Relaxed surfaces of Ca6Zn2N (Fm-3m)

Miller indices refer to the conventional cell with roughly a = 10.0 Å. A slab's termination, or an adsorbate's site, needn't be the most stable one. Unless it was free, the lattice is the bulk crystal's, which may come from another functional.

A (111) slab (12 Ca, 2 N and 4 Zn atoms, net moment 0.9 μB), relaxed in r2SCAN with the first 8 atoms held:
18
Lattice="7.0262 0 0 -3.5131 6.0849 0 0 0 23.6254" pbc="T T F"
Ca 1.679 0.969 10.315
Ca 5.347 0.969 10.315
Ca 3.513 4.146 10.315
Zn 0 4.057 10.378
Zn 0 0 13.247
Ca -1.679 3.087 13.31
Ca 1.679 3.087 13.31
Ca 0 5.995 13.31
Ca 0 1.954 7.57
Ca -1.821 5.108 7.57
Ca 1.821 5.108 7.57
Zn 3.513 2.028 7.927
N 0 0 8.882
N 0 4.057 14.743
Zn 3.513 2.028 15.698
Ca 0 2.103 16.055
Ca -1.692 5.034 16.055
Ca 1.692 5.034 16.055

A (100) slab (18 Ca, 3 N and 6 Zn atoms, net moment 1.1 μB), relaxed in r2SCAN with the first 9 atoms held:
27
Lattice="7.0262 0 0 0 7.0262 0 0 0 27.5508" pbc="T T F"
Ca 3.513 3.513 12.478
Zn 3.513 0 12.588
Zn 0 3.513 12.588
Ca 0 0 12.698
N 0 0 15.072
Ca 1.679 1.679 15.072
Ca 5.347 1.679 15.072
Ca 1.679 5.347 15.072
Ca 5.347 5.347 15.072
Ca 0 0 7.353
Ca 3.513 3.513 7.672
Zn 3.513 0 8.067
Zn 0 3.513 8.067
Ca 1.829 1.829 10.115
Ca 5.197 1.829 10.115
N 3.513 3.513 10.063
Ca 1.829 5.197 10.115
Ca 5.197 5.197 10.115
Ca 0 0 17.457
Zn 3.513 0 17.646
Zn 0 3.513 17.646
Ca 3.513 3.513 17.585
N 3.513 3.513 19.866
Ca 1.876 1.876 20.006
Ca 5.15 1.876 20.006
Ca 1.876 5.15 20.006
Ca 5.15 5.15 20.006

A (110) slab (18 Ca, 3 N and 6 Zn atoms, net moment 0.3 μB), relaxed in r2SCAN with the first 13 atoms held:
27
Lattice="7.0262 0 0 0 9.9366 0 0 0 25.5594" pbc="T T F"
Ca 1.834 4.968 11.023
Ca 5.192 4.968 11.023
Ca 1.679 0 11.179
Ca 5.347 0 11.179
N 0 0 12.857
Ca 0 2.374 12.857
Zn 3.513 2.484 12.857
Zn 3.513 7.452 12.857
Ca 0 7.562 12.857
Ca 1.679 0 14.536
Ca 5.347 0 14.536
Ca 1.834 4.968 14.692
Ca 5.192 4.968 14.692
Ca 1.757 4.968 7.723
Ca 5.284 4.968 7.725
Ca 0.005 0 7.885
N 3.519 4.968 9.227
Ca 3.517 2.499 9.295
Ca 3.517 7.437 9.295
Zn 0.003 2.659 9.529
Zn 0.003 7.278 9.529
Zn 6.967 2.607 15.928
Zn 6.967 7.329 15.928
N 3.806 4.968 16.48
Ca 3.314 2.772 16.695
Ca 3.314 7.164 16.695
Ca 5.741 4.968 17.775

A (311) slab (24 Ca, 4 N and 8 Zn atoms, net moment 1.7 μB), relaxed in r2SCAN with the first 18 atoms held:
36
Lattice="7.0262 0 0 -3.5131 11.6517 0 0 0 25.7051" pbc="T T F"
Ca 0 9.58 10.506
Ca 1.834 3.778 10.639
Ca 5.192 3.778 10.639
Zn 3.513 9.533 10.606
N 3.513 5.296 11.355
Zn 3.513 1.059 12.104
Ca -1.834 6.815 12.07
Ca 1.834 6.815 12.07
Ca 0 1.012 12.203
Ca 3.513 4.284 13.502
Zn 0 4.237 13.602
Ca -1.834 10.133 13.635
Ca 1.834 10.133 13.635
N 0 0 14.351
Ca 1.679 1.518 15.066
Ca 5.347 1.518 15.066
Zn 3.513 7.415 15.1
Ca 0 7.368 15.199
Ca 0 4.313 7.447
Ca -1.622 8.986 7.69
Ca 1.622 8.986 7.69
Zn 3.513 3.215 8.056
N 0 10.459 8.388
Ca 1.897 0.499 8.787
Ca 5.129 0.499 8.787
Ca 3.513 6.221 9.135
Zn 0 6.573 9.401
Zn 0 10.375 16.304
Ca 3.513 10.727 16.57
Ca 1.616 4.797 16.918
Ca 5.411 4.797 16.918
N 0 6.489 17.317
Zn 0 2.081 17.649
Ca -1.622 7.962 18.015
Ca 1.622 7.962 18.015
Ca 3.513 0.983 18.258

A (211) slab (36 Ca, 6 N and 12 Zn atoms, net moment 1.7 μB), relaxed in r2SCAN with the first 22 atoms held:
54
Lattice="7.0262 0 0 0 17.2107 0 0 0 27.1" pbc="T T F"
Ca 1.834 1.371 11.477
Ca 5.192 1.371 11.477
Ca 1.679 10.103 11.567
Ca 5.347 10.103 11.567
Ca 3.513 15.84 12.446
Zn 0 7.171 12.536
N 0 11.474 12.536
Zn 0 15.776 12.536
Ca 3.513 7.108 12.626
Ca 1.679 12.844 13.505
Ca 5.347 12.844 13.505
Ca 1.834 4.366 13.595
Ca 5.192 4.366 13.595
Ca 0 10.103 14.474
Zn 3.513 1.434 14.564
N 3.513 5.737 14.564
Zn 3.513 10.04 14.564
Ca 0 1.371 14.654
Ca 1.834 7.108 15.533
Ca 5.192 7.108 15.533
Ca 1.679 15.84 15.623
Ca 5.347 15.84 15.623
Ca 1.644 4.356 7.652
Ca 5.382 4.356 7.652
Ca 3.513 1.39 8.542
N 0 5.697 8.526
Ca 3.513 11.208 8.534
Zn 0 1.644 8.878
Zn 0 10.075 8.913
Ca 1.627 7.314 9.122
Ca 5.399 7.314 9.122
Ca 1.822 15.786 9.569
Ca 5.204 15.786 9.569
Zn 3.513 4.298 10.408
N 3.513 17.187 10.422
Ca 0 4.594 10.54
Ca 0 12.784 10.539
Zn 3.513 13.09 10.862
Zn 0 4.121 16.238
Ca 3.513 4.426 16.561
Ca 3.513 12.617 16.56
N 0 0.023 16.678
Zn 0 12.913 16.692
Ca 1.691 1.425 17.531
Ca 5.336 1.425 17.531
Ca 1.886 9.896 17.978
Ca 5.14 9.896 17.978
Zn 3.513 7.136 18.187
Zn 3.513 15.566 18.222
Ca 0 6.003 18.566
N 3.513 11.513 18.574
Ca 0 15.821 18.558
Ca 1.869 12.855 19.448
Ca 5.157 12.855 19.448
